Relaxed structures: Fm-3m Cu(111) on P63mc MgTe(10-10)

6 cells of Cu(111) on 1 of MgTe(10-10), with [1-21] along [1-210]; the film is strained by +4.2% and −1.8% in the plane and −0.6% along its normal. The learned potential PET-MAD placed the film on the substrate, for up to three pairs of terminations. DFT then relaxed up to 6 Å on each side of the interface, with the rest of the substrate held and the rest of the film rigid, and the same atoms of each slab alone.

The interface (Cu36Mg10Te10), relaxed in r2SCAN+rVV10:
56
Lattice="4.5544 0 0 0 7.4361 0 0 0 43.2" pbc="T T F"
Te 4.552 4.424 6.771
Mg 0.001 6.939 7.631
Mg 2.276 3.749 8.194
Te 2.28 0.881 8.329
Te 2.277 4.636 10.899
Mg 2.276 7.42 10.99
Te 0 0.947 12.244
Mg 0 3.738 12.244
Mg 0 0.02 14.873
Te 0 4.665 14.873
Te 2.277 0.947 16.188
Mg 2.277 3.738 16.188
Mg 2.277 0.02 18.817
Te 2.277 4.665 18.817
Te 4.554 0.937 20.143
Mg 0.001 3.721 20.087
Te 0.021 4.676 22.686
Mg 4.542 7.431 22.769
Te 2.268 1.038 24.024
Mg 2.3 3.958 24.137
Cu 0.762 1.084 26.329
Cu 3.04 2.36 26.336
Cu 3.042 7.272 26.302
Cu 0.773 3.593 26.415
Cu 0.792 6.016 26.363
Cu 3.071 4.816 26.465
Cu 4.484 7.288 28.325
Cu 2.211 1.092 28.358
Cu 4.494 2.319 28.352
Cu 2.235 3.558 28.41
Cu 4.528 4.817 28.431
Cu 2.228 6.071 28.394
Cu 3.664 1.087 30.4
Cu 1.387 2.324 30.41
Cu 3.683 3.569 30.414
Cu 1.417 4.81 30.422
Cu 3.675 6.054 30.413
Cu 1.376 7.298 30.403
Cu 0.562 1.093 32.427
Cu 2.84 2.332 32.427
Cu 0.562 3.571 32.427
Cu 2.84 4.811 32.427
Cu 0.562 6.05 32.427
Cu 2.84 7.289 32.427
Cu 2.023 1.088 34.444
Cu 4.301 2.328 34.444
Cu 2.023 3.567 34.444
Cu 4.301 4.806 34.444
Cu 2.023 6.046 34.444
Cu 4.301 7.285 34.444
Cu 3.492 1.088 36.451
Cu 1.214 2.328 36.451
Cu 3.492 3.567 36.451
Cu 1.214 4.806 36.451
Cu 3.492 6.046 36.451
Cu 1.214 7.285 36.451

The strained slab of Fm-3m Cu(111) alone (Cu36), relaxed in r2SCAN+rVV10:
36
Lattice="4.5544 0 0 0 7.4361 0 0 0 24" pbc="T T F"
Cu 0.77 1.098 6.948
Cu 3.048 2.337 6.949
Cu 0.772 3.576 6.949
Cu 3.05 4.816 6.949
Cu 0.771 6.055 6.949
Cu 3.047 7.295 6.948
Cu 2.228 1.097 8.953
Cu 4.506 2.336 8.954
Cu 2.23 3.576 8.954
Cu 4.508 4.815 8.955
Cu 2.23 6.055 8.954
Cu 4.505 7.294 8.953
Cu 3.69 1.097 10.987
Cu 1.414 2.336 10.987
Cu 3.691 3.575 10.988
Cu 1.415 4.815 10.988
Cu 3.691 6.054 10.988
Cu 1.413 7.294 10.987
Cu 0.584 1.096 13.009
Cu 2.861 2.336 13.009
Cu 0.584 3.575 13.009
Cu 2.861 4.814 13.009
Cu 0.584 6.054 13.009
Cu 2.861 7.293 13.009
Cu 2.045 1.092 15.027
Cu 4.322 2.331 15.027
Cu 2.045 3.571 15.027
Cu 4.322 4.81 15.027
Cu 2.045 6.05 15.027
Cu 4.322 7.289 15.027
Cu 3.513 1.092 17.034
Cu 1.236 2.331 17.034
Cu 3.513 3.571 17.034
Cu 1.236 4.81 17.034
Cu 3.513 6.05 17.034
Cu 1.236 7.289 17.034
